Relaxed structures: Sc2Se2Te

Films of Sc2Se2Te with (100) faces were cut to different thicknesses. Each has the bulk's composition, and bare surfaces. Indices refer to the conventional cell of the ordered crystal (Immm). The in-plane lattice was held at the bulk's, and all atoms relaxed.

The (100) surface of Sc2Se2Te (Immm), 3.9 Å film, relaxed in HSE06:
10
Lattice="12.6641 0 0 0 5.3661 0 0 0 14.958" pbc="T T F"
Te 0 0 5.797
Se 4.238 0 6.57
Se 8.426 0 6.57
Sc 4.37 2.683 7.323
Sc 8.294 2.683 7.323
Sc 1.962 0 7.635
Sc 10.702 0 7.635
Se 2.094 2.683 8.388
Se 10.571 2.683 8.388
Te 6.332 2.683 9.161

The (100) surface of Sc2Se2Te (Immm), 3.9 Å film, relaxed in PBEsol:
10
Lattice="12.3915 0 0 0 5.3185 0 0 0 14.958" pbc="T T F"
Te 0 0 5.819
Se 4.179 0 6.594
Se 8.213 0 6.594
Sc 4.274 2.659 7.273
Sc 8.117 2.659 7.273
Sc 1.922 0 7.685
Sc 10.47 0 7.685
Se 2.017 2.659 8.364
Se 10.374 2.659 8.364
Te 6.196 2.659 9.139

The (100) surface of Sc2Se2Te (Immm), 3.9 Å film, relaxed in r2SCAN:
10
Lattice="12.6526 0 0 0 5.3695 0 0 0 14.958" pbc="T T F"
Te 0 0 5.813
Se 4.233 0 6.565
Se 8.419 0 6.565
Sc 4.362 2.685 7.299
Sc 8.291 2.685 7.299
Sc 1.964 0 7.659
Sc 10.688 0 7.659
Se 2.093 2.685 8.393
Se 10.56 2.685 8.393
Te 6.326 2.685 9.145

The (100) surface of Sc2Se2Te (Immm), 5.9 Å film, relaxed in HSE06:
15
Lattice="12.6641 0 0 0 5.3661 0 0 0 16.9161" pbc="T T F"
Se 3.955 0 6.334
Se 8.71 0 6.334
Te 0 0 6.433
Sc 4.044 2.683 6.675
Sc 8.62 2.683 6.675
Sc 1.886 0 8.458
Sc 10.778 0 8.458
Se 2.248 2.683 8.458
Te 6.332 2.683 8.458
Se 10.417 2.683 8.458
Sc 4.044 2.683 10.241
Sc 8.62 2.683 10.241
Te 0 0 10.483
Se 3.955 0 10.582
Se 8.71 0 10.582

The (100) surface of Sc2Se2Te (Immm), 5.9 Å film, relaxed in PBEsol:
15
Lattice="12.3915 0 0 0 5.3185 0 0 0 16.9161" pbc="T T F"
Te 0 0 6.439
Se 3.879 0 6.368
Se 8.512 0 6.368
Sc 3.935 2.659 6.696
Sc 8.456 2.659 6.696
Sc 1.902 0 8.458
Sc 10.49 0 8.458
Se 2.119 2.659 8.458
Te 6.196 2.659 8.458
Se 10.272 2.659 8.458
Sc 3.935 2.659 10.22
Sc 8.456 2.659 10.22
Te 0 0 10.478
Se 3.879 0 10.548
Se 8.512 0 10.548

The (100) surface of Sc2Se2Te (Immm), 5.9 Å film, relaxed in r2SCAN:
15
Lattice="12.6526 0 0 0 5.3695 0 0 0 16.9161" pbc="T T F"
Se 3.96 0 6.324
Se 8.692 0 6.324
Te 0 0 6.432
Sc 4.047 2.685 6.668
Sc 8.606 2.685 6.668
Sc 1.904 0 8.458
Sc 10.749 0 8.458
Se 2.246 2.685 8.458
Te 6.326 2.685 8.458
Se 10.406 2.685 8.458
Sc 4.047 2.685 10.248
Sc 8.606 2.685 10.248
Te 0 0 10.484
Se 3.96 0 10.592
Se 8.692 0 10.592

The (100) surface of Sc2Se2Te (Immm), 7.8 Å film, relaxed in HSE06:
20
Lattice="12.6641 0 0 0 5.3661 0 0 0 18.8741" pbc="T T F"
Se 3.981 0 6.326
Se 8.683 0 6.326
Te 0 0 6.377
Sc 4.14 2.683 6.791
Sc 8.524 2.683 6.791
Sc 2.047 0 8.172
Sc 10.617 0 8.172
Se 2.385 2.683 8.543
Te 6.332 2.683 8.463
Se 10.279 2.683 8.543
Se 3.947 0 10.332
Se 8.717 0 10.332
Te 0 0 10.411
Sc 4.285 2.683 10.702
Sc 8.379 2.683 10.702
Sc 2.192 0 12.084
Sc 10.472 0 12.084
Se 2.351 2.683 12.548
Te 6.332 2.683 12.497
Se 10.313 2.683 12.548

The (100) surface of Sc2Se2Te (Immm), 7.8 Å film, relaxed in PBEsol:
20
Lattice="12.3915 0 0 0 5.3185 0 0 0 18.8741" pbc="T T F"
Te 0 0 6.418
Se 3.964 0 6.384
Se 8.427 0 6.384
Sc 4.054 2.659 6.804
Sc 8.337 2.659 6.804
Sc 2.04 0 8.216
Sc 10.351 0 8.216
Se 2.283 2.659 8.535
Te 6.196 2.659 8.518
Se 10.108 2.659 8.535
Se 3.913 0 10.339
Se 8.479 0 10.339
Te 0 0 10.356
Sc 4.156 2.659 10.658
Sc 8.236 2.659 10.658
Sc 2.142 0 12.07
Sc 10.25 0 12.07
Se 2.232 2.659 12.49
Te 6.196 2.659 12.456
Se 10.16 2.659 12.49

The (100) surface of Sc2Se2Te (Immm), 7.8 Å film, relaxed in r2SCAN:
20
Lattice="12.6526 0 0 0 5.3695 0 0 0 18.8741" pbc="T T F"
Se 3.997 0 6.324
Se 8.655 0 6.324
Te 0 0 6.372
Sc 4.146 2.685 6.78
Sc 8.506 2.685 6.78
Sc 2.057 0 8.171
Sc 10.596 0 8.171
Se 2.376 2.685 8.524
Te 6.326 2.685 8.479
Se 10.277 2.685 8.524
Te 0 0 10.396
Se 3.95 0 10.351
Se 8.702 0 10.351
Sc 4.269 2.685 10.704
Sc 8.383 2.685 10.704
Sc 2.18 0 12.094
Sc 10.473 0 12.094
Te 6.326 2.685 12.502
Se 2.329 2.685 12.55
Se 10.323 2.685 12.55
